Relaxed structures from a DFT study of O on C's site at the Si core of the 30° Shockley partial in SiC (F-43m)

They can include metastable forms and reference structures, such as a clean host or a free molecule. Learned potentials proposed many of the starting structures, and made any amorphous part.

The defect in the perfect supercell (C287OSi288, charge +2), relaxed in r2SCAN:
576
Lattice="16.0065 -15.0911 0 16.0065 15.0911 0 0 0 12.3218" pbc="T T T"
C 16.006 -13.205 0.001
Si 17.788 -12.575 0.001
C 12.45 -10.691 0.001
C 17.786 -10.689 0
Si 14.23 -10.059 0.001
Si 19.564 -10.062 0.001
C 8.893 -8.176 0
C 14.229 -8.175 0
C 19.565 -8.173 0.001
Si 10.672 -7.545 0.001
Si 16.007 -7.545 0.001
Si 21.34 -7.55 0.003
C 10.672 -5.66 0
C 16.008 -5.659 0
C 21.346 -5.658 0
Si 7.115 -5.031 0.001
Si 12.45 -5.03 0.001
Si 17.784 -5.03 0.001
Si 23.114 -5.042 0.014
C 7.114 -3.145 0.001
C 12.451 -3.144 0.001
C 17.788 -3.144 0
Si 3.56 -2.515 0.001
Si 8.893 -2.516 0.001
Si 14.227 -2.515 0.001
Si 19.559 -2.512 0.001
C 3.557 -0.629 0.001
C 8.893 -0.629 0
C 14.228 -0.628 0.001
C 19.564 -0.629 0.001
C 30.233 -0.629 0.001
Si 0.009 0.004 0.002
Si 5.338 -0.001 0.001
Si 10.671 -0.002 0.001
Si 16.004 0 0.001
Si 21.333 0.007 0.003
Si 26.686 0.011 0.014
C 5.336 1.886 0
C 10.671 1.887 0.001
C 16.006 1.887 0.001
C 21.342 1.887 0.001
C 26.678 1.882 0
Si 7.114 2.511 0.001
Si 12.449 2.512 0.001
Si 17.783 2.516 0.001
Si 23.117 2.519 0.001
Si 28.46 2.52 0.004
C 7.114 4.402 0.001
C 12.449 4.403 0.001
C 17.785 4.402 0.001
C 23.122 4.399 0
Si 8.892 5.021 0.002
Si 14.23 5.027 0.001
Si 19.563 5.031 0.001
Si 24.9 5.032 0.001
C 8.892 6.919 0.001
C 14.228 6.917 0.001
C 19.564 6.916 0.001
Si 10.671 7.527 0.001
Si 16.01 7.543 0.001
Si 21.343 7.546 0.001
C 16.006 9.432 0.001
C 21.342 9.431 0.001
Si 12.464 10.051 -0.001
Si 17.79 10.06 0.001
C 17.784 11.947 0.001
Si 14.246 12.583 0.001
Si 24.843 -2.475 0.098
Si 15.122 -12.572 1.542
C 15.118 -10.689 1.541
C 20.453 -10.69 1.541
Si 11.562 -10.058 1.542
Si 16.897 -10.06 1.541
C 11.561 -8.175 1.541
C 16.897 -8.174 1.541
C 22.231 -8.175 1.541
Si 8.004 -7.545 1.541
Si 13.34 -7.544 1.541
Si 18.673 -7.547 1.542
C 8.004 -5.66 1.541
C 13.34 -5.659 1.541
C 18.677 -5.659 1.54
C 24.009 -5.661 1.543
Si 9.783 -5.03 1.541
Si 15.117 -5.03 1.541
Si 20.45 -5.033 1.543
C 4.446 -3.145 1.541
C 9.782 -3.145 1.541
C 15.119 -3.144 1.541
C 20.459 -3.145 1.537
C 25.794 -3.148 1.524
Si 6.226 -2.516 1.541
Si 11.561 -2.516 1.541
Si 16.894 -2.514 1.541
C 0.888 -0.629 1.541
C 6.225 -0.629 1.541
C 11.561 -0.629 1.541
C 16.896 -0.629 1.541
C 22.233 -0.63 1.54
C 27.568 -0.627 1.543
Si 2.671 0 1.541
Si 8.004 -0.002 1.541
Si 13.338 -0.001 1.541
Si 18.67 0.002 1.542
Si 29.353 0.008 1.546
C 2.668 1.886 1.541
C 8.003 1.886 1.541
C 13.338 1.887 1.541
C 18.674 1.887 1.541
C 24.014 1.882 1.537
C 29.346 1.887 1.541
Si 4.447 2.513 1.541
Si 9.782 2.511 1.541
Si 15.116 2.514 1.541
Si 20.45 2.518 1.542
Si 25.791 2.52 1.543
C 9.781 4.402 1.541
C 15.117 4.402 1.542
C 20.453 4.401 1.541
C 25.79 4.4 1.54
Si 6.223 5.025 1.542
Si 11.559 5.026 1.54
Si 16.896 5.03 1.542
Si 22.231 5.032 1.541
C 11.559 6.924 1.54
C 16.895 6.917 1.542
C 22.232 6.915 1.541
Si 7.999 7.536 1.546
Si 13.342 7.542 1.541
Si 18.676 7.545 1.541
C 13.335 9.435 1.539
C 18.674 9.432 1.541
Si 15.122 10.059 1.541
Si 20.455 10.06 1.541
C 15.111 11.946 1.54
Si 16.9 12.578 1.54
Si 25.779 -5.041 1.552
Si 22.222 -2.509 1.554
Si 27.574 -2.502 1.552
Si 24.001 0.007 1.554
C 16.007 -13.204 3.081
Si 17.788 -12.575 3.081
C 12.451 -10.689 3.081
C 17.786 -10.69 3.081
Si 14.23 -10.058 3.081
Si 19.563 -10.063 3.081
C 8.894 -8.176 3.081
C 14.229 -8.174 3.081
C 19.564 -8.175 3.081
Si 10.672 -7.544 3.081
Si 16.007 -7.545 3.081
Si 21.339 -7.55 3.083
C 10.672 -5.66 3.081
C 16.008 -5.659 3.081
C 21.342 -5.66 3.082
Si 7.115 -5.031 3.081
Si 12.45 -5.03 3.081
Si 17.784 -5.031 3.081
Si 23.114 -5.036 3.087
C 7.114 -3.145 3.081
C 12.451 -3.144 3.081
C 17.789 -3.144 3.08
C 23.123 -3.146 3.081
C 28.453 -3.143 3.08
Si 3.559 -2.515 3.081
Si 8.893 -2.516 3.081
Si 14.228 -2.515 3.081
Si 19.561 -2.514 3.082
Si 24.89 -2.508 3.094
C 3.557 -0.629 3.081
C 8.893 -0.629 3.081
C 14.229 -0.628 3.081
C 19.565 -0.629 3.081
C 24.902 -0.63 3.081
C 30.235 -0.628 3.082
Si 0.005 0.003 3.082
Si 5.337 -0.002 3.081
Si 10.671 -0.002 3.081
Si 16.005 0 3.082
Si 21.336 0.004 3.084
Si 26.681 0.009 3.087
C 5.335 1.886 3.081
C 10.671 1.887 3.081
C 16.006 1.887 3.082
C 21.343 1.886 3.081
C 26.679 1.887 3.082
Si 7.114 2.512 3.081
Si 12.449 2.514 3.081
Si 17.783 2.516 3.082
Si 23.119 2.518 3.082
Si 28.46 2.521 3.083
C 7.114 4.401 3.081
C 12.448 4.405 3.081
C 17.785 4.402 3.082
C 23.123 4.399 3.08
Si 8.891 5.024 3.082
Si 14.228 5.029 3.081
Si 19.563 5.031 3.082
Si 24.9 5.033 3.081
C 8.892 6.916 3.082
C 14.226 6.919 3.081
C 19.564 6.916 3.081
Si 10.668 7.541 3.083
Si 16.008 7.545 3.081
Si 21.343 7.545 3.081
C 10.669 9.435 3.08
C 16.004 9.433 3.081
C 21.342 9.431 3.081
Si 12.451 10.06 3.083
Si 17.787 10.06 3.081
C 17.782 11.947 3.081
Si 14.232 12.58 3.083
Si 15.121 -12.573 4.621
C 15.118 -10.689 4.621
C 20.453 -10.69 4.621
Si 11.562 -10.057 4.621
Si 16.897 -10.06 4.621
C 11.562 -8.174 4.621
C 16.897 -8.174 4.621
C 22.231 -8.175 4.622
Si 8.005 -7.545 4.621
Si 13.34 -7.544 4.621
Si 18.673 -7.547 4.621
C 8.004 -5.661 4.621
C 13.341 -5.659 4.621
C 18.675 -5.659 4.622
C 24.01 -5.66 4.622
Si 9.783 -5.031 4.621
Si 15.118 -5.03 4.621
Si 20.448 -5.032 4.622
Si 25.784 -5.035 4.622
C 4.444 -3.145 4.621
C 9.782 -3.145 4.621
C 15.12 -3.144 4.621
C 20.455 -3.145 4.622
C 25.791 -3.146 4.622
Si 6.226 -2.516 4.621
Si 11.561 -2.516 4.621
Si 16.896 -2.514 4.622
Si 22.224 -2.513 4.622
Si 27.571 -2.509 4.622
C 0.889 -0.629 4.621
C 6.224 -0.63 4.621
C 11.56 -0.629 4.621
C 16.897 -0.629 4.622
C 22.233 -0.629 4.622
C 27.568 -0.628 4.622
Si 2.671 0 4.621
Si 8.004 -0.002 4.621
Si 13.338 0 4.621
Si 18.671 0.002 4.622
Si 24.006 0.006 4.622
Si 29.35 0.006 4.622
C 2.668 1.886 4.621
C 8.003 1.886 4.621
C 13.338 1.889 4.621
C 18.675 1.886 4.622
C 24.012 1.885 4.622
C 29.346 1.887 4.622
Si 4.447 2.513 4.621
Si 9.781 2.512 4.621
Si 15.116 2.515 4.622
Si 20.451 2.518 4.622
Si 25.79 2.521 4.622
C 9.781 4.402 4.621
C 15.116 4.403 4.622
C 20.454 4.401 4.622
C 25.79 4.401 4.622
Si 6.223 5.026 4.621
Si 11.559 5.028 4.622
Si 16.896 5.03 4.622
Si 22.232 5.03 4.622
C 11.559 6.92 4.622
C 16.895 6.918 4.622
C 22.233 6.915 4.621
Si 8 7.539 4.622
Si 13.339 7.544 4.622
Si 18.675 7.545 4.622
C 13.335 9.434 4.622
C 18.673 9.432 4.621
Si 15.119 10.061 4.622
Si 20.454 10.06 4.621
C 15.114 11.948 4.622
Si 16.898 12.578 4.622
C 16.007 -13.204 6.161
Si 17.788 -12.575 6.161
C 12.451 -10.689 6.162
C 17.785 -10.69 6.161
Si 14.23 -10.058 6.161
Si 19.563 -10.063 6.161
C 8.894 -8.176 6.162
C 14.229 -8.174 6.162
C 19.564 -8.175 6.162
Si 21.339 -7.55 6.16
Si 10.672 -7.544 6.161
Si 16.007 -7.545 6.161
C 10.672 -5.66 6.161
C 16.008 -5.659 6.162
C 21.342 -5.66 6.162
Si 7.115 -5.031 6.161
Si 12.45 -5.03 6.161
Si 17.784 -5.031 6.162
Si 23.114 -5.036 6.157
C 7.114 -3.145 6.161
C 12.451 -3.144 6.161
C 17.789 -3.144 6.163
C 23.123 -3.146 6.163
C 28.453 -3.143 6.165
Si 3.559 -2.515 6.162
Si 8.893 -2.516 6.161
Si 14.228 -2.515 6.161
Si 19.561 -2.514 6.161
Si 24.89 -2.508 6.151
C 3.556 -0.629 6.161
C 8.893 -0.629 6.161
C 14.229 -0.628 6.161
C 19.565 -0.629 6.163
C 24.902 -0.63 6.164
C 30.235 -0.628 6.161
Si 0.005 0.003 6.161
Si 5.337 -0.002 6.161
Si 10.671 -0.002 6.161
Si 16.005 0 6.161
Si 21.336 0.004 6.16
Si 26.681 0.009 6.157
C 5.335 1.886 6.161
C 10.671 1.887 6.161
C 16.007 1.887 6.161
C 21.343 1.886 6.163
C 26.679 1.887 6.162
Si 7.114 2.512 6.161
Si 12.449 2.514 6.162
Si 17.783 2.516 6.161
Si 23.119 2.517 6.161
Si 28.46 2.521 6.16
C 7.114 4.401 6.161
C 12.448 4.405 6.162
C 17.785 4.402 6.162
C 23.123 4.399 6.163
Si 8.891 5.024 6.161
Si 14.228 5.029 6.162
Si 19.563 5.031 6.162
Si 24.9 5.033 6.162
C 8.892 6.916 6.161
C 14.226 6.919 6.162
C 19.564 6.916 6.161
Si 10.668 7.541 6.16
Si 16.008 7.545 6.162
Si 21.343 7.545 6.161
C 10.669 9.435 6.165
C 16.004 9.433 6.162
C 21.342 9.431 6.161
Si 12.451 10.06 6.161
Si 17.787 10.06 6.162
C 17.782 11.947 6.162
Si 14.232 12.58 6.16
Si 15.122 -12.572 7.701
C 15.118 -10.689 7.702
C 20.453 -10.69 7.702
Si 11.562 -10.058 7.701
Si 16.897 -10.06 7.701
C 11.561 -8.175 7.702
C 16.897 -8.174 7.702
C 22.231 -8.175 7.702
Si 8.004 -7.545 7.702
Si 13.34 -7.545 7.702
Si 18.673 -7.547 7.701
C 8.004 -5.66 7.702
C 13.34 -5.659 7.702
C 18.677 -5.659 7.703
C 24.009 -5.661 7.701
Si 9.783 -5.03 7.702
Si 15.117 -5.03 7.702
Si 20.45 -5.033 7.7
Si 25.778 -5.041 7.692
C 4.446 -3.145 7.702
C 9.782 -3.145 7.702
C 15.119 -3.144 7.702
C 20.459 -3.145 7.707
C 25.795 -3.148 7.721
Si 6.226 -2.516 7.702
Si 11.561 -2.516 7.702
Si 16.894 -2.514 7.702
Si 22.222 -2.509 7.691
Si 27.574 -2.502 7.692
C 0.888 -0.629 7.702
C 6.225 -0.629 7.702
C 11.561 -0.629 7.702
C 16.896 -0.629 7.702
C 22.233 -0.63 7.705
C 27.568 -0.627 7.701
Si 2.671 0 7.702
Si 8.004 -0.002 7.702
Si 13.338 -0.001 7.702
Si 18.67 0.002 7.702
Si 24.001 0.007 7.691
Si 29.353 0.008 7.697
C 2.668 1.886 7.702
C 8.003 1.886 7.702
C 13.339 1.887 7.702
C 18.674 1.887 7.702
C 24.014 1.882 7.707
C 29.346 1.887 7.702
Si 4.447 2.513 7.701
Si 9.782 2.511 7.702
Si 15.116 2.514 7.702
Si 20.45 2.518 7.702
Si 25.791 2.52 7.7
C 9.781 4.403 7.702
C 15.117 4.402 7.702
C 20.453 4.401 7.702
C 25.79 4.4 7.703
Si 6.223 5.025 7.701
Si 11.559 5.026 7.703
Si 16.896 5.03 7.702
Si 22.231 5.032 7.702
C 11.559 6.924 7.703
C 16.895 6.917 7.702
C 22.232 6.915 7.702
Si 7.999 7.536 7.697
Si 13.342 7.542 7.702
Si 18.676 7.545 7.702
C 13.335 9.435 7.704
C 18.674 9.432 7.702
Si 15.122 10.059 7.702
Si 20.455 10.06 7.702
C 15.11 11.946 7.703
Si 16.9 12.578 7.703
Si 24.842 -2.474 9.146
C 16.006 -13.205 9.242
Si 17.788 -12.575 9.242
C 12.45 -10.691 9.242
C 17.786 -10.689 9.242
Si 14.23 -10.059 9.242
Si 19.564 -10.062 9.242
C 8.893 -8.176 9.242
C 14.229 -8.175 9.242
C 19.565 -8.173 9.242
Si 10.672 -7.545 9.242
Si 16.007 -7.545 9.242
Si 21.34 -7.55 9.24
C 10.672 -5.66 9.242
C 16.008 -5.659 9.242
C 21.347 -5.657 9.243
Si 7.115 -5.031 9.242
Si 12.45 -5.03 9.242
Si 17.784 -5.03 9.242
Si 23.114 -5.041 9.23
C 7.114 -3.145 9.242
C 12.451 -3.144 9.242
C 17.788 -3.144 9.243
C 28.435 -3.148 9.247
Si 3.561 -2.515 9.242
Si 8.893 -2.516 9.242
Si 14.227 -2.515 9.242
Si 19.559 -2.512 9.243
C 3.557 -0.629 9.242
C 8.893 -0.629 9.242
C 14.228 -0.628 9.242
C 19.564 -0.629 9.243
C 30.233 -0.629 9.242
Si 0.009 0.004 9.241
Si 5.338 -0.001 9.242
Si 10.671 -0.002 9.242
Si 16.004 0 9.242
Si 21.333 0.007 9.241
Si 26.686 0.01 9.23
C 5.336 1.886 9.242
C 10.671 1.887 9.242
C 16.006 1.887 9.242
C 21.342 1.887 9.243
C 26.678 1.882 9.243
Si 7.114 2.511 9.242
Si 12.449 2.512 9.242
Si 17.783 2.516 9.242
Si 23.117 2.519 9.243
Si 28.46 2.52 9.24
C 7.114 4.402 9.242
C 12.449 4.403 9.242
C 17.785 4.402 9.242
C 23.122 4.399 9.243
Si 8.892 5.021 9.241
Si 14.23 5.027 9.242
Si 19.563 5.031 9.242
Si 24.9 5.032 9.242
C 8.892 6.919 9.242
C 14.228 6.917 9.242
C 19.564 6.916 9.242
Si 10.671 7.527 9.243
Si 16.01 7.543 9.242
Si 21.343 7.546 9.242
C 16.006 9.432 9.242
C 21.342 9.431 9.242
C 10.668 9.453 9.247
Si 12.464 10.05 9.245
Si 17.79 10.06 9.242
C 17.784 11.947 9.242
Si 14.246 12.583 9.243
C 23.136 -3.149 9.258
C 24.909 -0.641 9.258
Si 15.122 -12.574 10.782
C 15.117 -10.691 10.782
C 20.454 -10.687 10.782
Si 11.562 -10.059 10.782
Si 16.897 -10.061 10.782
C 11.561 -8.176 10.782
C 16.897 -8.174 10.782
C 22.233 -8.168 10.782
Si 8.004 -7.545 10.782
Si 13.339 -7.545 10.782
Si 18.674 -7.547 10.782
C 8.004 -5.66 10.782
C 13.34 -5.66 10.782
C 18.678 -5.659 10.782
C 24.015 -5.639 10.783
Si 25.788 -5.153 10.783
Si 9.783 -5.031 10.782
Si 15.117 -5.03 10.782
Si 20.45 -5.032 10.783
C 4.446 -3.145 10.782
C 9.782 -3.145 10.782
C 15.119 -3.144 10.782
C 20.458 -3.144 10.783
O 25.786 -3.142 10.784
Si 6.227 -2.516 10.782
Si 11.56 -2.516 10.782
Si 16.893 -2.514 10.782
Si 22.217 -2.503 10.783
Si 27.683 -2.473 10.783
C 0.889 -0.629 10.782
C 6.225 -0.629 10.782
C 11.56 -0.629 10.782
C 16.896 -0.628 10.782
C 22.23 -0.628 10.783
C 27.55 -0.64 10.783
Si 2.672 0.001 10.782
Si 8.004 -0.002 10.782
Si 13.338 -0.001 10.782
Si 18.669 0.003 10.783
Si 23.994 0.01 10.783
Si 29.364 0.008 10.783
C 2.668 1.887 10.782
C 8.003 1.886 10.782
C 13.339 1.887 10.782
C 18.674 1.887 10.783
C 24.012 1.882 10.783
C 29.341 1.883 10.783
Si 4.448 2.514 10.782
Si 9.782 2.51 10.782
Si 15.117 2.514 10.782
Si 20.449 2.519 10.783
Si 25.789 2.519 10.783
C 9.782 4.402 10.782
C 15.117 4.402 10.783
C 20.453 4.401 10.783
C 25.789 4.398 10.782
Si 6.225 5.026 10.782
Si 11.561 5.022 10.782
Si 16.896 5.029 10.783
Si 22.231 5.032 10.783
C 11.56 6.919 10.783
C 16.896 6.917 10.783
C 22.232 6.915 10.782
Si 8.002 7.526 10.783
Si 13.346 7.537 10.783
Si 18.676 7.545 10.782
C 13.34 9.431 10.783
C 18.674 9.432 10.782
Si 15.128 10.057 10.783
Si 20.455 10.06 10.782
C 15.115 11.946 10.783
Si 16.905 12.578 10.782
C 23.136 -3.149 12.308
C 28.435 -3.148 12.319
C 24.909 -0.641 12.308
C 10.668 9.453 12.319
